Relaxed structures: amorphous SiO2/HfO2 with an oxide layer of 75% Te and 25% B

Each slab has the added oxide between SiO2 below and HfO2 above. Learned potentials melted, quenched and relaxed it. DFT then relaxed only its middle, for up to 12 steps.

A slab (B2Hf24O111Si24Te6), relaxed in r2SCAN:
167
Lattice="10.5 0 0 0 10.5 0 0 0 30" pbc="T T F"
O 9.397 2.346 5.361
O 0.727 4.237 5.394
O 8.346 4.826 5.368
O 1.41 1.772 5.83
Si 9.644 3.925 5.762
O 10.32 10.194 5.851
O 3.377 3.662 6.038
O 6.551 6.678 5.974
Si 10.37 1.303 6.147
Si 1.814 3.294 6.241
O 2.364 9.515 6.355
Si 7.235 5.285 6.484
O 6.019 4.172 6.629
O 4.699 8.564 6.58
Si 0.819 9.331 6.806
O 4.219 6.012 6.899
Si 4.443 4.417 7.022
Si 5.361 7.169 6.966
O 0.429 7.787 7.135
O 9.6 4.135 7.349
Si 3.451 9.07 7.484
O 9.992 1.498 7.728
O 1.483 3.366 7.839
O 7.773 5.666 7.994
O 2.749 7.837 8.321
O 0.869 9.965 8.306
O 4.112 3.984 8.546
Si 0.24 4.218 8.468
Si 1.226 7.245 8.483
O 5.928 7.349 8.494
O 4.053 10.207 8.487
O 0.948 5.666 8.579
Si 10.428 0.563 8.981
Si 7.122 6.523 9.196
O 5.95 0.83 9.715
Si 4.566 0.042 9.943
O 9.159 0.179 9.914
O 7.757 2.894 9.942
O 10.176 3.899 9.912
O 0.611 7.782 9.858
O 0.948 1.327 10.014
O 8.22 7.448 9.954
Si 3.99 3.948 10.172
O 6.503 5.563 10.355
Si 6.508 2.073 10.583
O 3.479 0.945 10.672
O 2.581 3.292 10.659
O 5.261 3.111 10.788
O 3.849 5.437 10.841
Si 8.996 3.418 10.878
O 4.572 9.232 10.897
Si 2.14 1.767 10.984
Si 0.867 7.737 11.429
Si 8.337 7.95 11.503
O 1.9 8.964 11.727
O 8.476 4.647 11.802
O 7.671 9.37 11.78
O 7.162 1.4 11.925
O 9.577 2.337 11.901
Si 7.072 5.424 11.868
Te 8.906 0.451 11.967
O 1.599 6.378 11.966
O 9.88 7.893 12.055
Si 3.492 9.002 12.09
Si 3.183 6.066 12.176
O 7.42 6.919 12.395
O 1.867 1.496 12.564
O 3.887 7.495 12.564
O 6.081 4.775 12.946
O 3.648 10.103 13.267
O 3.541 5.164 13.477
Si 2.5 0.67 13.826
O 8.327 0.428 14.113
Si 5.027 5.093 14.145
Te 6.09 8.265 14.4
O 3.349 1.796 14.713
O 1.421 10.43 14.701
O 7.888 8.106 14.794
O 5.507 6.499 14.865
O 5.984 1.47 15.111
Te 7.883 1.761 15.271
O 5.071 3.982 15.283
O 10.414 8.208 15.603
Te 9.185 6.851 15.674
Te 4.527 2.246 16.11
O 5.617 9.022 16.061
O 3.235 8.998 16.323
Hf 1.268 9.438 16.516
B 4.407 9.601 16.495
O 8.105 0.809 16.832
O 0.509 5.651 16.918
O 4.538 0.343 17.119
O 8.235 7.133 17.21
O 0.827 0.577 17.388
Te 10.387 3.831 17.421
O 8.635 4.437 17.529
O 0.863 8.373 18.302
O 2.932 4.842 18.572
O 6.288 2.101 18.745
Hf 1.282 6.392 18.739
O 9.7 2.168 18.765
O 3.374 2.459 18.838
Hf 7.974 0.91 18.863
O 6.204 4.796 18.85
Hf 7.88 6.001 18.918
O 6.186 7.286 18.894
O 3.135 7.39 18.884
O 0.448 4.328 19.189
B 3.453 3.72 19.264
Hf 4.589 6.012 19.274
O 9.802 6.604 19.29
O 6.534 10.093 19.319
O 2.73 10.387 19.25
Hf 0.795 0.552 19.402
Hf 4.599 0.738 19.367
O 9.372 10.038 19.501
O 4.308 4.198 20.291
Hf 6.293 3.326 20.367
O 8.141 4.525 20.438
Hf 9.969 8.288 20.4
Hf 9.732 3.244 20.53
Hf 6.212 8.499 20.488
Hf 2.76 8.69 20.464
O 4.538 9.629 20.72
O 8.074 1.93 20.788
O 1.25 7.075 20.809
O 8.034 7.514 20.815
O 0.82 1.936 20.857
O 0.991 9.613 20.858
O 4.963 1.8 20.956
O 4.664 7.061 20.966
O 2.854 3.094 22.564
O 6.354 3.096 22.565
O 9.848 3.098 22.566
O 2.854 8.345 22.576
O 6.355 8.348 22.577
O 9.847 8.349 22.578
O 2.856 0.567 22.761
O 6.357 0.568 22.765
O 9.855 0.569 22.765
O 2.857 5.82 22.768
O 6.358 5.821 22.769
O 9.857 5.822 22.772
Hf 1.106 1.683 23.047
Hf 4.607 1.682 23.047
Hf 8.105 1.685 23.05
Hf 1.106 6.935 23.061
Hf 4.608 6.934 23.061
Hf 8.106 6.938 23.064
Hf 2.857 4.345 24.15
Hf 6.357 4.345 24.152
Hf 9.856 4.346 24.153
Hf 2.856 9.601 24.156
Hf 6.356 9.6 24.159
Hf 9.855 9.602 24.16
O 1.105 3.052 24.518
O 4.606 3.051 24.519
O 8.104 3.053 24.525
O 1.103 8.306 24.531
O 4.605 8.305 24.533
O 8.103 8.306 24.539
O 1.107 0.248 24.578
O 4.605 0.247 24.579
O 8.106 0.249 24.581
O 1.11 5.493 24.584
O 4.606 5.492 24.583
O 8.108 5.494 24.585

A slab (B2Hf24O111Si24Te6), relaxed in r2SCAN:
167
Lattice="10.5 0 0 0 10.5 0 0 0 30" pbc="T T F"
O 9.19 0.723 5.374
O 6.332 1.3 5.353
O 3.861 0.31 5.516
O 1.359 10.039 5.6
O 3.289 8.157 5.78
O 3.444 5.372 5.933
Si 7.74 1.018 6.127
Si 10.483 0.13 6.245
Si 4.929 1.329 6.207
Si 2.856 9.693 6.162
O 4.402 2.863 6.287
Si 3.821 6.833 6.559
O 5.456 6.79 6.576
O 7.414 4.981 6.846
O 1.947 3.514 6.932
Si 3.469 4.04 6.882
O 8.003 7.577 6.942
O 7.447 10.14 6.909
O 0.426 1.409 7.115
O 7.867 2.301 7.114
O 9.841 3.925 7.08
O 9.927 9.384 7.118
Si 6.879 6.454 7.271
Si 0.567 2.962 7.506
Si 8.284 3.799 7.542
Si 8.409 9.022 7.547
O 5.157 0.792 7.74
O 3.045 9.826 7.793
O 3.082 6.84 8.037
O 3.98 4.497 8.387
O 5.314 8.679 8.56
Si 4.472 10.071 8.566
O 6.716 6.516 8.89
O 0.556 2.949 9.124
O 8.104 3.951 9.134
O 8.279 9.181 9.139
Si 3.293 5.739 9.202
Si 5.639 7.46 9.64
O 1.903 5.211 9.855
O 4.048 10.449 10.083
O 4.377 6.542 10.153
O 9.133 6.322 10.311
Si 1.042 3.886 10.354
Si 8.656 4.759 10.465
Si 7.732 9.101 10.651
O 6.434 8.136 10.867
Te 2.579 9.271 10.949
O 10.079 4.143 11.053
O 0.922 7.717 11.078
O 7.337 0.064 11.158
O 1.365 0.088 11.306
O 2.094 3.177 11.356
Si 9.943 7.286 11.383
O 7.371 4.695 11.465
O 8.946 8.594 11.597
O 4.718 3.911 11.814
O 6.759 2.286 12.162
Si 6.293 3.799 12.281
Si 3.354 3.184 12.368
Si 7.017 0.767 12.586
O 3.694 1.671 12.737
O 3.448 9.464 12.657
Te 10.204 0.467 12.883
O 9.812 6.542 12.871
O 5.734 0.129 13.319
Si 4.112 0.257 13.407
O 8.319 0.621 13.55
O 2.813 4.026 13.683
O 6.37 4.213 13.849
O 0.013 9.496 13.962
O 0.591 1.591 14.168
O 7.352 6.63 14.16
O 4.705 6.14 14.361
Te 9.089 7.4 14.393
Si 6.221 5.596 14.683
O 3.628 0.267 14.926
Te 3.106 5.295 15.058
B 0.585 2.461 15.246
O 10.285 3.583 15.185
O 10.077 6.173 15.44
O 3.955 4.044 16.148
O 1.34 2.174 16.34
Si 10.428 4.811 16.257
O 6.337 5.345 16.253
O 8.208 0.324 16.407
Te 10.104 10.138 16.516
O 7.611 2.92 16.719
O 1.493 4.777 16.749
Hf 3.689 0.042 16.849
O 9.307 8.466 16.789
O 5.552 1.488 16.872
Si 7.181 1.371 17.028
O 5.039 9.135 16.982
O 1.857 9.444 16.988
Hf 5.716 3.74 17.201
O 9.566 4.67 17.596
Hf 1.825 3.135 18.13
O 3.051 1.502 18.333
O 10.228 10.077 18.47
O 3.422 7.166 18.598
O 7.472 1.566 18.657
O 0.048 2.287 18.711
O 7.158 9.615 18.72
Hf 8.685 3.3 18.763
O 4.322 3.754 18.82
O 6.88 4.316 18.788
O 7.03 7.14 18.801
Hf 1.805 8.591 18.793
Hf 5.408 8.612 18.843
O 0.115 7.364 18.868
O 3.587 9.638 18.909
Hf 8.763 8.416 18.986
O 1.382 4.642 19.531
B 4.946 3.52 20.043
Hf 3.439 0.676 20.221
Hf 0.064 0.846 20.223
O 8.905 4.707 20.248
Hf 7.088 5.759 20.241
Hf 0.066 5.905 20.245
Te 3.502 6.049 20.195
Hf 7.244 0.438 20.313
O 1.615 9.964 20.29
O 5.371 10.131 20.412
O 8.931 9.869 20.526
O 5.029 2.243 20.585
O 5.092 7.215 20.619
O 1.812 1.979 20.717
O 8.786 2.015 20.695
O 1.909 7.164 20.718
O 8.755 7.193 20.702
O 5.396 4.585 20.78
O 0.038 0.884 22.364
O 3.535 0.885 22.366
O 7.037 0.884 22.365
O 0.039 6.135 22.369
O 3.536 6.134 22.369
O 7.034 6.136 22.369
O 0.036 3.406 22.557
O 3.536 3.406 22.562
O 7.037 3.406 22.56
O 0.036 8.656 22.56
O 3.539 8.659 22.558
O 7.035 8.656 22.563
Hf 1.785 2.288 22.85
Hf 5.286 2.289 22.85
Hf 8.786 2.288 22.849
Hf 1.787 7.539 22.853
Hf 5.285 7.537 22.855
Hf 8.786 7.538 22.854
Hf 0.037 4.872 23.948
Hf 7.036 4.872 23.948
Hf 0.037 10.123 23.946
Hf 3.538 10.123 23.947
Hf 7.037 10.122 23.948
Hf 3.535 4.872 23.951
O 1.785 0.912 24.322
O 5.287 0.906 24.317
O 8.786 0.908 24.318
O 1.786 6.163 24.325
O 5.283 6.158 24.325
O 8.786 6.159 24.323
O 1.783 3.721 24.376
O 5.287 3.717 24.379
O 8.787 3.719 24.377
O 1.788 8.973 24.375
O 5.285 8.966 24.384
O 8.787 8.969 24.38

A slab (B2Hf24O111Si24Te6), relaxed in r2SCAN:
167
Lattice="10.5 0 0 0 10.5 0 0 0 30" pbc="T T F"
O 3.067 4.83 5.367
O 4.667 7.1 5.435
O 5.625 4.54 5.487
O 2.52 8.545 5.562
O 5.421 1.825 5.748
O 1.335 2.779 5.777
O 0.708 10.421 5.819
Si 4.436 5.567 5.881
O 0.04 7.7 5.897
O 4.965 9.688 5.88
O 9.241 5.176 6.007
O 7.597 3.036 6.246
Si 4.02 8.399 6.171
O 3.071 0.876 6.268
Si 1.106 8.886 6.279
Si 1.522 1.25 6.382
Si 5.995 3.208 6.352
Si 2.011 4.146 6.409
Si 4.64 0.647 6.513
Si 10.241 6.297 6.675
O 1.077 5.396 6.863
Si 8.636 4.002 6.977
O 4.352 5.691 7.502
O 9.753 3.099 7.718
O 2.792 3.655 7.762
O 3.855 8.33 7.801
O 1.115 1.322 7.927
O 5.402 3.393 7.876
O 1.316 8.785 7.906
O 5.012 0.699 8.097
O 7.817 4.798 8.133
O 9.558 6.74 8.094
Si 4.153 4.334 8.361
Si 10.461 2.067 8.735
Si 2.661 8.774 8.823
O 9.236 0.954 8.979
Si 8.626 5.834 9.063
O 3.105 10.219 9.461
Si 4.58 0.425 9.63
O 7.634 6.876 9.82
O 3.864 4.576 9.878
O 2.403 7.807 10.101
O 0.537 2.534 10.158
O 9.498 5.053 10.154
Te 9.123 10.147 10.337
O 4.541 1.839 10.434
O 5.523 9.971 10.55
O 0.459 10.215 10.752
O 5.774 5.667 11.155
Te 1.575 1.312 11.335
Si 4.32 5.053 11.34
Si 7.006 6.669 11.319
O 8.423 0.741 11.631
Si 2.7 7.582 11.712
Si 9.266 4.881 11.766
O 3.28 6.093 11.918
O 6.541 8.072 11.922
Si 4.898 2.266 12
O 8.786 3.367 11.955
Si 5.392 9.21 12.033
O 3.869 8.643 12.096
O 8.108 5.931 12.215
O 6.474 2.244 12.288
O 4.33 3.75 12.261
O 0.104 5.333 12.496
Si 8.058 2.075 12.576
O 1.404 7.608 12.669
O 0.724 1.638 12.839
O 3.991 1.314 12.924
O 5.737 10.102 13.316
Si 0.566 6.488 13.578
O 8.539 1.729 14.039
Si 4.705 0.542 14.253
O 9.835 7.269 14.259
O 10.306 3.138 14.647
O 1.504 5.599 14.571
B 9.81 1.812 14.693
Te 1.625 3.677 14.918
O 5.458 1.714 15.086
O 3.663 10.229 15.066
O 10.288 0.77 15.352
Si 9.152 7.145 15.799
O 7.518 7.448 15.863
O 9.527 5.655 16.224
B 5 2.388 16.265
O 3.699 2.734 16.417
O 1.364 3.863 16.709
O 9.763 8.294 16.727
O 2.099 8.727 16.794
O 5.613 9.337 16.775
Hf 0.458 9.947 16.923
O 1.976 0.802 17.191
Hf 3.571 9.957 17.16
Te 8.095 1.432 17.267
O 5.904 2.594 17.26
O 8.905 3.097 17.425
Te 6.435 7.825 17.474
O 9.482 0.394 17.959
Hf 9.85 4.874 18.036
Hf 2.369 2.588 18.168
O 7.638 8.777 18.589
O 8.243 6.127 18.662
O 0.423 6.566 18.736
O 4.007 0.976 18.771
O 3.742 6.271 18.754
O 3.747 8.925 18.877
O 0.607 9.145 18.922
O 7.252 1.239 18.991
O 1.004 4.016 18.958
O 0.844 1.663 19.339
Hf 5.469 2.394 19.324
Hf 2.256 7.53 19.309
Hf 9.417 7.841 19.313
O 3.674 3.467 19.498
O 6.125 4.141 19.945
O 9.113 4.005 19.961
Hf 4.21 5.333 20.382
Te 0.225 3.106 20.557
Hf 7.605 5.41 20.557
O 5.797 9.285 20.643
O 9.234 9.42 20.631
Hf 3.943 10.173 20.569
Hf 7.386 10.31 20.564
Hf 0.658 10.421 20.582
O 2.226 9.043 20.827
O 5.77 1.309 21.011
O 2.553 6.397 20.979
O 5.885 6.407 21.006
O 9.115 6.741 21
O 2.409 1.059 21.128
O 9.572 1.488 21.067
O 0.608 5.226 22.698
O 4.106 5.224 22.699
O 7.605 5.225 22.697
O 0.607 10.476 22.696
O 4.106 10.474 22.697
O 7.607 10.475 22.695
O 0.608 2.503 22.891
O 4.108 2.502 22.892
O 7.607 2.501 22.89
O 0.608 7.752 22.891
O 4.107 7.75 22.894
O 7.608 7.751 22.89
Hf 2.357 1.389 23.181
Hf 5.857 1.389 23.18
Hf 9.358 1.389 23.179
Hf 2.356 6.638 23.183
Hf 5.857 6.638 23.182
Hf 9.358 6.638 23.182
Hf 0.608 3.974 24.28
Hf 4.108 3.973 24.282
Hf 7.607 3.973 24.281
Hf 0.608 9.225 24.281
Hf 4.108 9.224 24.282
Hf 7.608 9.224 24.278
O 2.355 0.019 24.655
O 5.858 0.019 24.654
O 9.356 0.018 24.652
O 2.358 2.826 24.705
O 5.857 2.828 24.705
O 9.357 2.826 24.704
O 2.354 5.269 24.657
O 5.857 5.27 24.657
O 9.357 5.267 24.654
O 2.357 8.077 24.707
O 5.859 8.079 24.704
O 9.357 8.077 24.706

A slab (B2Hf24O111Si24Te6), relaxed in r2SCAN:
167
Lattice="10.5 0 0 0 10.5 0 0 0 30" pbc="T T F"
O 4.816 9.271 5.37
O 5.303 1.534 5.497
O 2.946 6.941 5.594
O 7.318 10.379 5.582
O 1.127 8.597 5.685
O 5.71 4.229 5.798
Si 5.718 0.02 5.944
O 1.994 0.681 6.014
O 5.503 6.865 6.079
Si 4.252 7.87 6.086
O 0.053 6.23 6.161
O 3.381 3.003 6.345
O 7.854 5.862 6.296
Si 1.434 7.113 6.279
O 9.991 10.393 6.288
Si 5.011 2.874 6.379
O 0.699 2.908 6.454
Si 1.025 9.971 6.513
Si 8.499 0.38 6.594
O 8.59 2.023 6.571
Si 6.28 5.552 6.585
Si 2.096 2.129 6.77
Si 9.253 5.872 7.129
Si 9.8 2.844 7.301
O 5.594 0.103 7.567
O 3.852 8.416 7.553
O 9.397 4.352 7.667
O 5.571 2.79 7.923
O 1.685 7.072 7.899
O 1.512 9.627 8.043
O 8.112 10.235 8.037
O 6.005 5.307 8.186
O 2.183 1.842 8.374
O 9.069 6.907 8.392
Si 2.499 8.381 8.435
O 10.091 1.973 8.638
Si 6.66 10.375 8.749
Si 5.738 3.947 9.062
Si 0.983 1.715 9.468
O 6.158 9.044 9.493
O 6.792 1.03 9.877
O 4.415 3.933 9.972
Si 8.991 7.291 9.964
O 2.849 8.258 10.004
O 7.024 3.863 10.077
O 9.74 8.72 10.087
O 0.895 0.311 10.27
O 1.238 2.858 10.564
O 9.797 6.041 10.618
O 7.572 7.462 10.825
Si 6.38 8.597 11.029
Si 10.229 9.969 11
O 3.654 6.004 11.237
O 9.06 0.556 11.274
Si 7.474 0.829 11.345
Si 3.439 7.583 11.368
Si 4.209 4.52 11.475
Si 7.101 3.815 11.71
O 4.952 8.145 11.658
O 6.839 9.915 11.906
O 7.238 2.231 12.139
Si 1.552 3.181 12.109
Si 9.816 5.431 12.108
O 5.664 4.414 12.228
O 3.082 3.692 12.261
O 8.353 4.692 12.323
O 0.212 9.319 12.392
O 0.465 4.349 12.454
O 2.315 7.8 12.525
O 1.424 1.859 13.029
O 10.262 6.732 13.018
Si 0.811 8.008 13.134
O 3.19 0.568 14.498
O 2.193 5.463 14.694
O 0.78 8.392 14.7
Te 1.472 1.291 14.912
O 0.451 3.044 15.061
O 5.111 6.584 15.162
Te 4.9 10.259 15.292
O 5.865 1.327 15.478
Te 0.57 4.87 15.456
O 2.914 8.095 15.639
B 1.609 8.582 15.791
O 6.694 8.938 15.917
Te 3.536 6.359 16.2
O 2.441 2.134 16.425
Te 6.326 3.274 16.477
Te 6.527 7.248 16.608
O 1.196 9.216 16.883
O 7.986 4.061 17.044
O 4.905 4.496 16.996
O 1.3 4.722 17.131
O 4.386 10.208 17.084
O 4.835 7.426 17.518
B 2.558 1.921 17.742
O 6.06 2.678 18.316
O 2.28 0.813 18.497
O 2.98 2.976 18.581
O 6.875 8.073 18.563
O 10.102 3.071 18.838
O 9.909 8.279 18.79
Hf 4.941 9.287 18.815
O 6.614 0.082 18.894
O 9.906 0.299 18.877
O 9.979 5.581 18.885
Hf 1.117 9.467 18.924
Hf 8.413 4.285 19.034
O 6.53 5.309 18.991
O 3.022 5.566 19.002
O 3.009 8.645 19.007
Hf 4.703 4.319 19.127
Hf 1.198 4.367 19.16
Hf 8.332 9.485 19.291
Hf 6.398 1.545 20.256
Hf 10.015 1.67 20.324
O 8.073 2.729 20.285
Hf 2.929 1.614 20.381
Hf 6.574 6.783 20.391
Hf 9.999 6.942 20.388
Hf 3.037 7.059 20.386
O 4.939 7.991 20.435
O 4.599 0.225 20.532
O 4.727 2.793 20.495
O 1.211 8.053 20.519
O 1.323 2.84 20.6
O 8.223 8.066 20.728
O 1.266 0.262 20.77
O 4.777 5.524 20.842
O 8.298 5.493 20.821
O 1.202 5.56 20.828
O 8.252 0.296 20.86
O 2.992 1.412 22.463
O 6.488 1.409 22.464
O 9.992 1.408 22.469
O 2.994 6.662 22.471
O 6.49 6.659 22.473
O 9.989 6.658 22.473
O 2.987 4.135 22.665
O 6.488 4.134 22.665
O 9.993 4.131 22.664
O 2.988 9.387 22.668
O 6.49 9.381 22.663
O 9.989 9.383 22.66
Hf 1.238 10.498 22.95
Hf 1.239 5.247 22.958
Hf 4.738 5.249 22.958
Hf 8.241 5.248 22.956
Hf 4.741 10.496 22.951
Hf 8.239 10.497 22.95
Hf 6.487 2.661 24.048
Hf 2.989 2.659 24.05
Hf 9.99 2.662 24.051
Hf 2.989 7.912 24.055
Hf 6.49 7.91 24.055
Hf 9.99 7.914 24.052
O 1.247 1.366 24.423
O 4.741 1.366 24.422
O 8.232 1.369 24.42
O 1.246 6.619 24.427
O 4.74 6.616 24.433
O 8.241 6.618 24.428
O 1.238 3.806 24.483
O 4.735 3.806 24.479
O 8.241 3.808 24.476
O 1.235 9.059 24.477
O 4.741 9.056 24.476
O 8.24 9.06 24.476

A slab (B2Hf24O111Si24Te6), relaxed in r2SCAN:
167
Lattice="10.5 0 0 0 10.5 0 0 0 30" pbc="T T F"
O 3.835 1.949 5.402
O 5.42 7.312 5.4
O 4.566 9.791 5.484
O 4.214 4.76 5.649
O 7.179 9.641 5.562
O 2.009 0.063 5.835
O 2.869 7.014 5.939
O 0.617 8.298 5.892
O 9.753 10.49 5.893
Si 3.579 0.453 6.045
O 0.619 5.64 6.028
Si 5.799 8.831 5.967
Si 4.319 6.324 6.144
Si 3.627 3.347 6.247
O 7.817 1.751 6.251
Si 8.202 0.136 6.374
O 2.006 3.444 6.425
Si 0.658 9.84 6.39
O 9.778 3.491 6.536
Si 1.352 7.005 6.488
Si 0.667 4.243 6.858
Si 8.435 2.931 7.236
O 3.978 0.544 7.623
O 4.425 3.103 7.643
O 5.976 8.555 7.56
O 4.625 6.351 7.746
O 7.401 4.099 7.759
O 0.725 9.852 7.999
O 8.092 10.269 7.968
O 1.272 7.04 8.121
Si 4.677 1.736 8.482
O 0.771 4.534 8.456
O 8.822 2.155 8.602
Si 5.634 7.336 8.573
O 6.238 1.427 8.806
Si 7.788 0.97 9.017
O 6.863 6.361 9.022
Si 7.155 4.777 9.227
Si 1.357 5.846 9.231
Si 1.02 10.02 9.545
O 3.821 1.761 9.845
O 4.907 8.042 9.833
O 2.502 9.409 9.766
O 2.853 5.632 9.923
O 0.992 1.07 10.097
O 5.942 4.047 10.074
O 8.498 4.64 10.146
O 10.293 9.277 10.326
O 8.19 0.467 10.508
Si 3.737 8.827 10.629
O 0.777 6.367 10.697
Si 3.994 1.184 11.336
Si 2.315 6.319 11.347
Si 9.288 10.063 11.339
O 4.464 10.111 11.352
O 3.043 7.754 11.623
Si 1.002 1.422 11.704
Si 5.775 3.67 11.669
Si 8.332 4.879 11.757
O 7.625 6.341 11.791
O 5.132 2.184 11.959
O 2.574 1.181 12.135
O 0.669 2.889 12.243
O 10.31 0.446 12.278
O 7.284 3.72 12.269
O 8.451 9.073 12.295
O 4.907 4.776 12.434
O 9.625 4.828 12.675
O 2.495 5.504 12.716
Te 7.238 7.751 13.024
Si 10.397 3.651 13.473
Si 3.885 5.329 13.579
O 4.418 6.774 14.089
O 8.496 7.141 14.218
O 9.432 2.64 14.267
O 0.918 4.259 14.555
Te 4.585 0.87 14.77
O 3.829 4.277 14.786
O 6.848 8.925 15.053
O 3.192 1.985 15.414
Te 7.909 2.021 15.363
O 7.123 3.706 15.537
Te 8.744 8.892 15.547
O 4.048 9.745 15.516
Hf 4.871 7.813 15.719
B 3.355 3.4 15.834
B 0.868 4.183 15.934
O 5.877 1.317 16.005
O 6.216 6.478 16.269
O 2.082 3.785 16.515
O 10.273 4.462 16.659
Hf 5.999 4.69 16.932
O 3.474 7.251 16.884
O 9.23 7.636 16.883
O 8.43 10.221 16.863
O 4.274 3.497 17
O 8.706 2.153 17.082
Hf 9.312 3.748 18.285
O 7.308 4.576 18.422
Te 3.789 10.462 18.44
O 4.971 5.648 18.528
O 5.025 8.785 18.467
O 6.617 1.486 18.63
Hf 2.918 3.56 18.592
Hf 8.344 0.502 18.744
Te 8.546 7.199 18.713
O 0.786 3.39 18.827
O 2.311 5.491 18.842
O 2.486 1.542 18.854
Hf 3.558 7.117 18.879
O 2.495 9.082 18.892
O 7.731 8.939 19.026
O 10.153 7.689 19.517
O 10.284 10.462 19.512
O 9.268 2.19 19.639
O 9.579 5.24 19.643
O 4.587 3.466 19.876
O 4.612 0.157 20.16
Hf 0.746 1.778 20.186
Hf 6.027 5.279 20.217
Hf 5.882 1.973 20.348
Hf 0.922 5.345 20.297
Hf 6.056 8.834 20.279
Hf 0.967 9.028 20.301
O 4.793 7.171 20.515
O 7.29 7.001 20.648
O 1.933 7.151 20.733
O 7.203 0.156 20.779
O 1.913 3.612 20.847
O 7.035 3.609 20.85
O 1.885 0.192 20.911
O 0.759 1.869 22.434
O 6.004 1.885 22.433
O 0.763 5.372 22.435
O 6.008 5.374 22.433
O 0.756 8.877 22.428
O 6.006 8.872 22.425
O 3.283 1.878 22.632
O 8.533 1.878 22.627
O 3.286 5.376 22.628
O 8.538 5.372 22.622
O 3.283 8.877 22.62
O 8.53 8.874 22.632
Hf 2.168 0.126 22.914
Hf 7.42 0.126 22.914
Hf 2.17 3.627 22.92
Hf 7.417 3.627 22.917
Hf 2.17 7.127 22.912
Hf 7.419 7.121 22.914
Hf 4.754 1.878 24.018
Hf 10.004 1.873 24.016
Hf 4.755 5.377 24.018
Hf 10.003 5.372 24.015
Hf 4.754 8.876 24.009
Hf 10.006 8.873 24.013
O 0.797 0.121 24.388
O 3.607 0.125 24.44
O 6.046 0.128 24.381
O 8.857 0.127 24.441
O 0.797 3.622 24.39
O 3.606 3.63 24.449
O 6.048 3.629 24.392
O 8.856 3.627 24.444
O 0.797 7.128 24.382
O 3.607 7.13 24.439
O 6.048 7.127 24.385
O 8.857 7.119 24.441
